Relaxed point defects in ReAlSi (Cmcm)

Each is one defect in a periodic cell, named by the atoms that it adds and removes. Nearby atoms may have rearranged, and its site needn't be the most stable one. Unless it was free, the lattice is the bulk crystal's, which may come from another functional.

One interstitial H atom (Al6HRe6Si6), relaxed in r2SCAN with the lattice free:
19
Lattice="-4.5103 -0.0082 4.5242 -6.785 3.9651 -0.0268 -6.7987 -3.9882 -0.0259" pbc="T T T"
H -7.986 2.823 -0.002
Re -6.826 -2.063 1.101
Si -9.085 -0.77 1.095
Si -4.573 -0.745 1.103
Al -11.314 0.62 1.074
Al -6.816 0.625 1.073
Al -2.297 0.616 1.12
Re -9.101 1.925 1.096
Re -4.557 1.936 1.112
Si -13.476 -0.71 1.205
Si -11.353 -3.294 3.341
Al -6.917 -0.65 3.276
Re -11.355 1.981 3.345
Re -9.096 -2.005 3.363
Al -11.359 -0.691 3.354
Si -13.648 0.669 3.361
Si -9.109 0.689 3.379
Re -6.824 1.972 3.373
Al -9.093 3.292 3.364
